Relaxed point defects in ZnBaO2 (P3121)

Each is one defect in a periodic cell, named by the atoms that it adds and removes. Nearby atoms may have rearranged, and its site needn't be the most stable one. Unless it was free, the lattice is the bulk crystal's, which may come from another functional.

Ba in place of one O atom (Ba19O35Zn18, charge +3, atomic moments summing to 0.5 μB), relaxed in r2SCAN:
72
Lattice="8.8196 5.092 0 0 10.184 0 0 0 13.4591" pbc="T T T"
Zn 1.679 2.93 0.002
O 6.536 4.348 0.615
O 3.682 9.653 0.818
O 0.797 4.305 0.952
Ba 0.139 9.931 1.021
Ba 1.996 6.748 1.123
Ba 4.919 12.028 1.135
Ba 7.359 7.552 1.165
O 4.666 6.723 1.424
O 7.577 11.761 1.361
Zn 5.503 5.127 2.165
Zn 8.353 10.312 2.323
Zn 2.688 10.268 2.378
O 1.574 8.777 2.977
O 4.731 3.66 3.151
O 7.113 5.761 3.26
O 7.441 8.923 3.271
Ba 2.034 3.54 3.501
Ba 4.859 8.458 3.533
O 0.836 5.856 3.639
Ba 7.685 13.329 3.597
O 3.873 10.888 3.715
Zn 7.695 7.202 4.413
Zn 1.724 7.311 4.489
Zn 4.67 12.385 4.576
O 0.554 2.287 5.299
O 3.428 7.223 5.326
O 6.354 12.268 5.475
Ba 5.1 5.163 5.616
Ba 1.983 10.251 5.62
Ba 7.906 10.1 5.707
O 6.374 7.814 5.806
O 3.458 3.097 5.868
O 0.48 8.068 5.864
Zn 1.761 3.009 6.746
Zn 4.683 8.049 6.72
Zn 7.636 13.105 6.816
O 3.825 9.561 7.462
O 6.743 4.416 7.626
O 0.856 4.422 7.651
Ba 1.968 6.832 7.834
Ba 4.878 11.996 7.839
Ba 7.848 6.833 7.866
O 1.657 1.479 8.059
O 4.607 6.609 8.101
O 7.524 11.656 8.187
Zn 2.525 10.137 8.84
Zn 5.4 5.1 8.96
Zn 8.376 10.181 9.022
O 1.664 8.707 9.801
O 4.494 3.67 9.855
O 7.76 8.584 9.948
Ba 1.898 3.299 10.029
Ba 5.005 8.43 10.022
Ba 7.833 13.573 10.051
O 3.886 10.859 10.171
O 0.897 5.734 10.406
O 6.677 5.761 10.396
Zn 4.658 12.339 11.117
Zn 1.69 7.258 11.203
Zn 7.611 7.131 11.336
O 6.359 12.158 11.924
Ba 2.348 10.195 12.023
O 3.371 7.352 12.091
Ba 4.835 5.145 12.219
Ba 7.974 10.174 12.244
O 6.226 8.184 12.462
O 0.32 1.783 12.552
O 3.339 2.78 12.578
O 0.472 8.132 12.661
Zn 7.438 12.977 13.256
Zn 4.551 8.152 13.429

Ba in place of one O atom (Ba19O35Zn18, charge -1, atomic moments summing to 0.4 μB), loosely relaxed in r2SCAN:
72
Lattice="8.8196 5.092 0 0 10.184 0 0 0 13.4591" pbc="T T T"
Zn 1.717 2.809 0.251
O 3.533 9.562 0.517
O 0.668 4.508 0.737
O 6.965 4.591 0.826
Ba 4.78 11.896 0.873
Ba 1.998 6.658 1.049
Ba 7.529 7.2 1.004
O 4.63 6.531 1.235
O 7.422 11.755 1.315
Ba 1.082 9.966 1.429
Zn 5.487 5.034 2.165
Zn 8.228 10.231 2.174
O 4.711 3.457 2.971
O 7.385 8.758 3.09
O 1.908 8.52 3.21
Zn 3.188 10.79 3.273
Ba 4.753 8.161 3.436
Ba 7.728 13.373 3.428
Ba 1.917 3.554 3.478
O 6.685 5.746 3.567
O 0.564 5.832 3.647
Zn 7.703 7.174 4.356
Zn 1.696 7.11 4.549
Zn 4.674 12.345 4.505
O 4.468 10.414 4.801
O 0.449 2.303 5.442
O 3.389 6.981 5.429
O 6.369 12.627 5.417
Ba 7.587 10.167 5.543
Ba 5.176 5.084 5.675
O 3.403 3.128 5.795
O 6.337 7.828 5.802
Ba 1.826 10.163 5.782
O 0.514 7.951 5.948
Zn 4.629 8.047 6.646
Zn 1.741 3.1 6.733
Zn 7.641 13.162 6.814
O 0.721 4.496 7.553
O 3.68 9.395 7.596
O 6.941 4.544 7.667
Ba 4.767 11.877 7.675
Ba 1.99 6.784 7.844
Ba 7.841 6.981 7.827
O 1.702 1.596 8.143
O 4.634 6.593 8.085
O 7.341 11.699 8.14
Zn 5.457 5.103 8.933
Zn 2.472 10.194 8.9
Zn 8.265 10.243 8.927
O 4.53 3.593 9.626
O 1.635 8.727 9.813
O 7.493 8.724 9.809
Ba 4.864 8.371 10.017
Ba 7.83 13.565 10.017
Ba 1.893 3.474 10.15
O 3.928 10.834 10.189
O 0.737 5.861 10.328
O 6.674 5.757 10.39
Zn 4.692 12.387 11.031
Zn 7.568 7.247 11.17
Zn 1.683 7.274 11.225
Ba 2.108 10.384 11.926
O 3.423 7.065 11.958
O 6.381 12.486 11.986
O 0.414 2.184 12.071
Ba 7.855 10.251 12.237
Ba 5.035 5.049 12.318
O 3.377 2.963 12.368
O 6.242 8.169 12.459
O 0.593 8.138 12.688
Zn 4.51 8.096 13.303
Zn 7.603 13.186 13.406

Zn in place of one O atom (Ba18O35Zn19, charge +2), loosely relaxed in r2SCAN:
72
Lattice="8.8196 5.092 0 0 10.184 0 0 0 13.4591" pbc="T T T"
O 0.775 4.49 0.834
O 3.691 9.606 0.759
Zn 2.316 1.75 0.918
O 6.751 4.511 0.875
Ba 1.874 6.925 1.105
Ba 7.692 6.949 1.116
Ba 5.232 11.799 1.298
O 4.562 6.595 1.365
O 7.751 11.832 1.403
Zn 5.366 5.07 2.242
Zn 8.313 10.234 2.289
Zn 2.58 10.131 2.353
O 4.598 3.518 3.051
O 1.707 8.661 3.145
O 7.473 8.725 3.079
Ba 4.864 8.262 3.445
Ba 7.881 13.632 3.442
Ba 2.001 3.551 3.527
O 6.656 5.806 3.607
O 0.777 5.781 3.684
O 3.945 10.743 3.654
Zn 1.716 7.207 4.544
Zn 7.634 7.217 4.468
Zn 4.689 12.295 4.51
O 0.544 2.143 5.243
O 3.423 7.15 5.407
O 6.399 12.421 5.367
Ba 2.1 10.183 5.611
Ba 7.822 10.194 5.634
Ba 5.053 5.058 5.677
O 3.434 2.932 5.865
O 6.38 7.96 5.869
O 0.516 8.074 5.91
Zn 1.686 2.925 6.677
Zn 4.669 8.022 6.748
Zn 7.637 13.168 6.781
O 0.788 4.364 7.574
O 3.846 9.535 7.577
O 6.675 4.373 7.703
Ba 1.928 6.779 7.814
Ba 7.761 6.811 7.855
Ba 4.894 11.967 7.881
O 1.588 1.404 8.021
O 4.582 6.559 8.139
O 7.523 11.672 8.145
Zn 2.463 10.113 8.883
Zn 8.307 10.144 8.971
Zn 5.349 5.07 9.07
O 1.665 8.603 9.787
O 7.456 8.655 9.815
Ba 1.904 3.23 9.872
O 4.487 3.594 9.969
Ba 4.833 8.392 10.071
Ba 7.798 13.526 10.089
O 3.722 10.873 10.324
O 0.833 5.586 10.406
O 6.666 5.726 10.458
Zn 1.741 7.073 11.159
Zn 7.538 7.251 11.224
Zn 4.602 12.262 11.286
O 0.495 2.134 12.008
O 3.41 7.247 12.08
Ba 1.989 10.025 12.099
O 6.269 12.446 12.186
Ba 7.771 10.318 12.257
Ba 4.94 5.051 12.398
O 0.448 7.942 12.476
O 6.363 8.105 12.634
O 3.28 2.698 12.922
Zn 1.477 3.453 12.963
Zn 4.621 8.083 13.457
Zn 7.663 13.3 13.45

Zn in place of one O atom (Ba18O35Zn19, charge +4), loosely relaxed in r2SCAN:
72
Lattice="8.8196 5.092 0 0 10.184 0 0 0 13.4591" pbc="T T T"
Zn 7.606 13.188 0.05
O 3.534 9.719 0.563
O 6.767 4.516 0.875
O 0.871 4.262 1.073
Ba 1.889 6.806 1.161
Ba 7.591 7.092 1.161
O 7.68 11.746 1.446
Ba 5.134 12.041 1.39
O 4.647 6.78 1.451
Zn 5.383 5.182 2.276
Zn 2.671 9.995 2.263
Zn 8.328 10.233 2.387
O 4.539 3.695 3.114
O 1.685 8.681 3.092
O 7.509 8.72 3.188
Ba 7.874 13.646 3.448
Ba 1.942 3.443 3.498
O 3.746 10.96 3.49
O 6.673 5.838 3.636
Ba 4.936 8.362 3.598
O 0.866 5.775 3.701
Zn 4.645 12.398 4.492
Zn 1.747 7.21 4.571
Zn 7.651 7.196 4.553
O 6.363 12.379 5.298
O 0.538 2.093 5.365
O 3.431 7.295 5.479
Ba 2.093 10.176 5.649
Ba 5.017 5.13 5.698
Ba 7.88 10.182 5.655
O 3.417 2.951 5.856
O 6.368 7.969 5.925
O 0.507 8.093 5.888
Zn 1.709 2.96 6.735
Zn 7.598 13.148 6.699
Zn 4.706 8.067 6.884
O 0.837 4.402 7.622
O 6.704 4.351 7.688
O 3.81 9.555 7.719
Ba 1.937 6.812 7.844
Ba 4.815 11.994 7.77
Ba 7.846 6.794 7.866
O 7.42 11.567 7.985
O 1.7 1.541 8.19
O 4.639 6.589 8.265
Zn 8.259 10.111 8.916
Zn 2.392 10.145 8.961
Zn 5.528 5.115 9.096
O 1.548 8.658 9.818
O 7.371 8.655 9.761
O 4.574 3.629 9.894
Ba 1.92 3.443 10.007
Ba 7.709 13.17 9.951
Ba 4.754 8.459 10.131
O 0.693 5.784 10.319
O 7.02 5.593 10.577
O 3.532 10.879 10.668
Zn 4.752 12.398 11.139
Zn 1.716 7.158 11.217
Zn 7.452 7.385 11.214
Ba 0.7 10.174 11.751
O 3.399 7.066 12.098
O 0.377 2.509 12.157
O 6.311 12.301 12.182
Ba 5.045 5.066 12.382
Ba 7.946 10.236 12.399
Zn 3.528 10.791 12.536
O 0.448 7.836 12.624
O 6.247 8.162 12.597
O 3.45 2.593 12.842
Zn 1.749 3.183 13.329
Zn 4.514 8.041 13.405

Zn in place of one O atom (Ba18O35Zn19, charge -2), loosely relaxed in r2SCAN:
72
Lattice="8.8196 5.092 0 0 10.184 0 0 0 13.4591" pbc="T T T"
Zn 1.703 2.975 0.307
O 0.771 4.688 0.643
O 3.888 9.557 0.7
O 6.68 4.469 0.801
Ba 7.527 6.962 0.82
Ba 1.954 6.894 1.052
Ba 4.862 11.938 1.159
O 4.638 6.549 1.284
O 7.497 11.799 1.391
Zn 1.214 1.403 2.136
Zn 8.304 10.197 2.133
Zn 2.64 9.848 2.214
Zn 5.466 5.065 2.259
O 7.41 8.757 2.997
O 4.599 3.588 3.12
O 2.203 8.285 3.234
Ba 8.042 13.591 3.316
Ba 4.964 8.152 3.554
O 4.028 10.696 3.622
Ba 2.076 3.804 3.676
O 6.657 5.804 3.672
O 0.612 5.878 3.652
Zn 8.299 6.994 3.789
Zn 4.752 12.255 4.443
Zn 1.735 7.089 4.656
O 6.452 12.455 5.295
Ba 2.065 10.326 5.446
O 0.413 2.394 5.488
Ba 7.757 10.036 5.525
O 3.369 6.833 5.592
Ba 5.169 5.009 5.66
O 3.464 2.843 5.882
O 0.545 8.199 5.882
O 6.192 8.078 5.995
Zn 7.643 13.132 6.725
Zn 1.761 3.025 6.811
Zn 4.518 7.99 6.819
O 3.607 9.533 7.53
O 0.845 4.529 7.551
O 6.756 4.406 7.674
Ba 7.776 6.882 7.691
Ba 1.877 6.885 7.879
Ba 4.844 11.913 7.865
O 7.467 11.685 8.1
O 1.602 1.599 8.195
O 4.503 6.593 8.274
Zn 2.372 10.206 8.945
Zn 8.323 10.172 8.905
Zn 5.386 5.083 9.017
O 7.487 8.652 9.705
O 4.519 3.551 9.797
O 1.587 8.723 9.86
Ba 4.823 8.446 10.095
Ba 7.785 13.524 10.082
Ba 1.872 3.358 10.198
O 0.761 5.778 10.336
O 3.747 10.836 10.324
O 6.667 5.687 10.434
Zn 7.587 7.225 11.086
Zn 1.684 7.231 11.201
Zn 4.601 12.291 11.224
O 3.4 7.179 12.032
O 0.399 2.168 12.091
O 6.325 12.398 12.056
Ba 4.902 5.023 12.335
Ba 7.86 10.245 12.266
Ba 2.003 10.252 12.337
O 6.272 8.147 12.371
O 3.329 2.926 12.567
O 0.464 8.058 12.552
Zn 4.642 8.032 13.378
Zn 7.592 13.194 13.445

Zn in place of one O atom (Ba18O35Zn19, charge -4), loosely relaxed in r2SCAN:
72
Lattice="8.8196 5.092 0 0 10.184 0 0 0 13.4591" pbc="T T T"
Zn 1.566 2.74 0.266
O 6.393 4.399 0.519
Zn 8.337 14.203 0.486
Ba 7.322 7.113 0.806
O 1.014 4.602 0.851
O 4.071 9.632 0.873
Ba 5.248 12.039 0.913
O 4.552 6.559 1.221
Ba 1.909 7.073 1.176
O 7.795 11.893 1.5
Zn 0.955 0.816 1.872
Zn 5.425 5.015 2.135
Zn 8.406 10.22 2.232
Zn 3.005 10.177 2.481
O 7.517 8.688 2.975
O 4.679 3.472 3.053
Ba 2.041 3.486 3.349
O 2.266 8.377 3.353
Ba 8 13.55 3.531
O 6.532 5.734 3.619
Ba 5.001 8.032 3.559
Zn 8.31 6.773 3.694
O 0.752 5.72 3.782
O 4.396 10.472 3.968
Zn 4.819 12.239 4.423
Zn 1.809 7.043 4.66
O 0.387 2.335 5.372
Ba 7.746 9.963 5.496
Ba 2.107 10.266 5.451
O 6.44 12.453 5.455
Ba 5.097 4.963 5.645
O 3.405 6.845 5.666
O 3.443 2.853 5.793
O 0.547 8.141 5.945
O 6.231 7.967 6.002
Zn 1.719 3.049 6.653
Zn 4.562 7.995 6.843
Zn 7.673 13.114 6.864
O 0.803 4.499 7.52
O 3.672 9.544 7.55
Ba 7.802 6.811 7.649
O 6.694 4.411 7.702
Ba 4.804 11.954 7.821
Ba 1.883 6.842 7.901
O 1.597 1.557 8.004
O 7.435 11.705 8.236
O 4.487 6.673 8.358
Zn 2.284 10.169 8.854
Zn 5.352 5.131 9.038
Zn 8.337 10.19 8.953
O 7.53 8.583 9.581
O 1.411 8.734 9.745
O 4.424 3.599 9.763
Ba 1.785 3.225 10.086
Ba 4.895 8.644 10.053
O 3.536 10.912 10.21
O 0.899 5.718 10.343
Ba 7.62 13.535 10.313
O 6.528 5.732 10.531
Zn 1.65 7.328 11.141
Zn 7.505 7.287 11.089
Zn 4.501 12.292 11.144
O 6.203 11.94 11.816
O 0.352 2.222 12.01
O 3.366 7.475 11.993
Ba 4.576 5.113 12.276
O 6.273 8.38 12.296
Ba 2.117 10.236 12.379
Ba 8.096 10.407 12.415
O 3.261 2.849 12.533
O 0.375 8.027 12.471
Zn 4.653 8.15 13.355

Zn in place of one O atom (Ba18O35Zn19, charge +3, atomic moments summing to 0.5 μB), loosely relaxed in r2SCAN:
72
Lattice="8.8196 5.092 0 0 10.184 0 0 0 13.4591" pbc="T T T"
Zn 7.597 13.148 0.041
O 3.674 9.69 0.638
O 6.771 4.487 0.867
O 0.879 4.275 1.054
Ba 1.914 6.823 1.168
Ba 7.621 7.061 1.191
O 4.645 6.727 1.425
Ba 5.13 12.017 1.428
O 7.689 11.746 1.461
Zn 2.402 10.237 2.164
Zn 5.404 5.166 2.28
Zn 8.351 10.219 2.377
O 4.532 3.705 3.133
O 1.807 8.67 3.106
O 7.446 8.745 3.171
Ba 7.943 13.665 3.418
Ba 1.942 3.396 3.472
Ba 4.81 8.436 3.505
O 3.719 10.959 3.506
O 6.707 5.816 3.632
O 0.875 5.755 3.709
Zn 7.604 7.24 4.537
Zn 4.641 12.38 4.491
Zn 1.759 7.21 4.555
O 6.374 12.407 5.279
O 0.5 2.112 5.379
O 3.435 7.288 5.488
Ba 2.096 10.19 5.62
Ba 7.875 10.196 5.635
Ba 5.016 5.135 5.661
O 3.418 2.951 5.868
O 6.356 8 5.923
O 0.511 8.097 5.882
Zn 1.704 2.97 6.734
Zn 7.597 13.164 6.686
Zn 4.7 8.074 6.874
O 0.841 4.419 7.616
O 6.696 4.364 7.674
O 3.8 9.559 7.728
Ba 1.934 6.828 7.839
Ba 4.817 11.999 7.765
Ba 7.842 6.804 7.855
O 7.423 11.577 7.976
O 1.7 1.557 8.204
O 4.635 6.595 8.277
Zn 8.263 10.114 8.91
Zn 2.381 10.154 8.975
Zn 5.526 5.112 9.098
O 7.36 8.66 9.748
O 1.533 8.665 9.824
O 4.601 3.598 9.894
Ba 1.933 3.454 10.032
Ba 7.703 13.17 9.962
Ba 4.751 8.47 10.145
O 0.697 5.789 10.309
O 7.018 5.586 10.568
O 3.489 10.855 10.73
Zn 1.721 7.161 11.216
Zn 7.46 7.378 11.201
Zn 4.73 12.367 11.165
Ba 0.694 10.174 11.795
O 0.403 2.527 12.104
O 3.413 7.067 12.081
O 6.33 12.267 12.159
Ba 5.044 5.056 12.398
Ba 7.984 10.206 12.415
O 0.451 7.811 12.623
O 6.276 8.12 12.595
Zn 3.513 10.774 12.622
O 3.49 2.602 12.842
Zn 1.743 3.041 13.415
Zn 4.542 8.036 13.408

Zn in place of one O atom (Ba18O35Zn19, charge +1, atomic moments summing to 0.6 μB), relaxed in r2SCAN:
72
Lattice="8.8196 5.092 0 0 10.184 0 0 0 13.4591" pbc="T T T"
Zn 1.822 2.062 0.827
O 3.709 9.51 0.849
O 6.731 4.391 0.907
O 0.995 3.958 1.147
Ba 1.91 6.908 1.133
Ba 7.601 6.917 1.161
Ba 5.071 11.817 1.247
O 7.736 11.613 1.268
O 4.597 6.58 1.369
Zn 2.374 10.309 2.195
Zn 5.361 5.057 2.267
Zn 8.376 10.109 2.256
O 4.606 3.536 3.122
O 1.696 8.715 3.108
O 7.386 8.725 3.115
Ba 4.76 8.381 3.391
Ba 7.853 13.535 3.352
Ba 2.035 3.527 3.615
O 6.701 5.741 3.627
O 0.777 5.804 3.637
O 3.777 10.836 3.611
Zn 1.701 7.238 4.515
Zn 7.581 7.225 4.474
Zn 4.667 12.262 4.53
O 0.489 2.159 5.309
O 6.397 12.38 5.32
O 3.413 7.153 5.374
Ba 2.045 10.195 5.587
Ba 7.831 10.177 5.607
Ba 5.057 5.066 5.655
O 3.45 2.92 5.933
O 6.359 7.968 5.888
O 0.497 8.06 5.896
Zn 1.689 2.913 6.725
Zn 4.642 8.029 6.734
Zn 7.598 13.142 6.735
O 0.802 4.392 7.553
O 3.814 9.54 7.551
O 6.669 4.353 7.685
Ba 1.925 6.81 7.834
Ba 7.767 6.788 7.847
Ba 4.865 11.972 7.92
O 1.583 1.417 8.071
O 4.596 6.565 8.146
O 7.46 11.636 8.078
Zn 2.473 10.117 8.909
Zn 8.273 10.135 8.915
Zn 5.379 5.067 9.069
O 1.685 8.621 9.809
O 7.58 8.6 9.844
Ba 1.859 3.293 9.909
O 4.462 3.635 9.978
Ba 4.907 8.394 10.072
Ba 7.857 13.469 10.073
O 0.741 5.759 10.262
O 3.78 10.862 10.319
O 6.766 5.717 10.433
Zn 1.764 7.058 11.206
Zn 7.692 7.183 11.286
Zn 4.577 12.3 11.312
O 3.467 7.302 12.038
O 6.324 12.397 12.101
O 0.587 2.267 12.244
Ba 2.082 10.063 12.172
Ba 7.805 10.24 12.244
Ba 5.004 5.078 12.376
O 0.51 7.962 12.538
O 6.372 8.034 12.594
Zn 1.825 3.979 12.822
O 3.344 2.685 12.947
Zn 4.645 8.082 13.449
Zn 7.65 13.194 13.43

Zn in place of one O atom (Ba18O35Zn19, charge -1, atomic moments summing to 0.6 μB), loosely relaxed in r2SCAN:
72
Lattice="8.8196 5.092 0 0 10.184 0 0 0 13.4591" pbc="T T T"
Zn 1.696 2.894 0.228
O 0.816 4.581 0.734
O 3.842 9.6 0.667
O 6.687 4.478 0.826
Ba 7.483 6.994 0.841
Ba 1.941 6.861 1.078
Ba 4.901 11.971 1.11
O 4.649 6.598 1.304
O 7.527 11.769 1.373
Zn 1.151 1.324 2.127
Zn 8.307 10.195 2.167
Zn 5.438 5.082 2.269
Zn 2.799 9.885 2.266
O 7.49 8.694 3.012
O 4.569 3.581 3.089
O 2 8.412 3.169
Ba 7.988 13.581 3.331
Ba 2.031 3.741 3.603
Ba 5.019 8.156 3.6
O 4.039 10.686 3.62
O 6.599 5.8 3.717
O 0.662 5.86 3.65
Zn 8.256 6.918 3.839
Zn 4.742 12.27 4.431
Zn 1.733 7.141 4.617
O 6.439 12.442 5.295
O 0.414 2.369 5.476
O 3.386 6.936 5.522
Ba 2.05 10.312 5.481
Ba 7.797 10.053 5.56
Ba 5.102 5.015 5.7
O 3.449 2.843 5.846
O 0.529 8.185 5.876
O 6.215 8.118 6
Zn 7.63 13.139 6.727
Zn 1.761 3.019 6.798
Zn 4.54 8.014 6.82
O 3.605 9.532 7.537
O 0.865 4.527 7.553
O 6.741 4.406 7.677
Ba 7.77 6.872 7.689
Ba 1.877 6.897 7.866
Ba 4.856 11.901 7.854
O 7.475 11.682 8.096
O 1.605 1.593 8.181
O 4.501 6.576 8.232
Zn 2.376 10.207 8.944
Zn 8.333 10.177 8.909
Zn 5.387 5.091 9.028
O 7.509 8.649 9.711
O 4.529 3.554 9.811
O 1.582 8.728 9.864
Ba 4.837 8.444 10.074
Ba 7.778 13.521 10.079
Ba 1.884 3.365 10.166
O 0.766 5.78 10.344
O 3.757 10.833 10.316
O 6.662 5.701 10.45
Zn 7.589 7.238 11.098
Zn 1.689 7.23 11.198
Zn 4.626 12.281 11.214
O 3.403 7.179 12.036
O 0.403 2.188 12.114
O 6.341 12.399 12.073
Ba 4.898 5.023 12.332
Ba 2 10.234 12.287
Ba 7.896 10.248 12.29
O 6.264 8.181 12.382
O 3.341 2.901 12.565
O 0.492 8.045 12.591
Zn 4.613 8.055 13.367
Zn 7.607 13.212 13.449

Zn in place of one O atom (Ba18O35Zn19, charge -3, atomic moments summing to 0.6 μB), relaxed in r2SCAN:
72
Lattice="8.8196 5.092 0 0 10.184 0 0 0 13.4591" pbc="T T T"
Zn 1.633 2.714 0.238
Zn 8.316 14.124 0.486
O 6.396 4.401 0.552
Ba 7.367 7.104 0.825
O 4.009 9.692 0.765
O 1.004 4.499 0.888
Ba 5.249 12.066 0.9
Ba 1.908 7.009 1.163
O 4.588 6.616 1.25
O 7.804 11.862 1.478
Zn 0.836 0.658 1.9
Zn 5.419 5.041 2.156
Zn 8.403 10.21 2.242
Zn 2.996 10.162 2.367
O 7.567 8.661 3.001
O 4.645 3.506 3.05
O 2.203 8.48 3.273
Ba 2.022 3.469 3.371
Ba 7.929 13.53 3.537
Ba 5.028 8.102 3.586
O 0.809 5.749 3.737
O 6.5 5.759 3.664
Zn 8.286 6.747 3.752
O 4.273 10.577 3.823
Zn 4.797 12.277 4.428
Zn 1.798 7.126 4.619
O 0.405 2.327 5.385
Ba 7.824 9.98 5.533
Ba 2.095 10.281 5.457
O 6.421 12.406 5.45
O 3.41 6.942 5.602
Ba 5.051 4.993 5.674
O 3.437 2.857 5.799
O 0.522 8.15 5.911
O 6.241 8.052 6.01
Zn 1.729 3.039 6.689
Zn 4.571 8.019 6.847
Zn 7.654 13.115 6.85
O 0.83 4.507 7.531
O 3.656 9.553 7.543
O 6.684 4.408 7.689
Ba 7.787 6.82 7.656
Ba 4.816 11.955 7.835
Ba 1.888 6.865 7.886
O 1.584 1.554 8.029
O 7.456 11.695 8.219
O 4.497 6.658 8.321
Zn 2.292 10.168 8.866
Zn 5.357 5.125 9.04
Zn 8.351 10.187 8.961
O 7.568 8.582 9.635
O 4.432 3.602 9.786
O 1.432 8.725 9.762
Ba 1.794 3.23 10.103
Ba 4.911 8.62 10.06
O 3.565 10.894 10.216
O 0.899 5.713 10.346
Ba 7.636 13.523 10.297
O 6.553 5.735 10.519
Zn 1.672 7.297 11.139
Zn 7.521 7.276 11.126
Zn 4.515 12.277 11.148
O 6.219 11.96 11.83
O 3.378 7.443 12
O 0.366 2.17 12.079
Ba 4.623 5.104 12.267
O 6.277 8.351 12.34
Ba 2.091 10.19 12.319
Ba 8.09 10.402 12.414
O 3.277 2.848 12.546
O 0.384 7.994 12.478
Zn 4.64 8.15 13.366
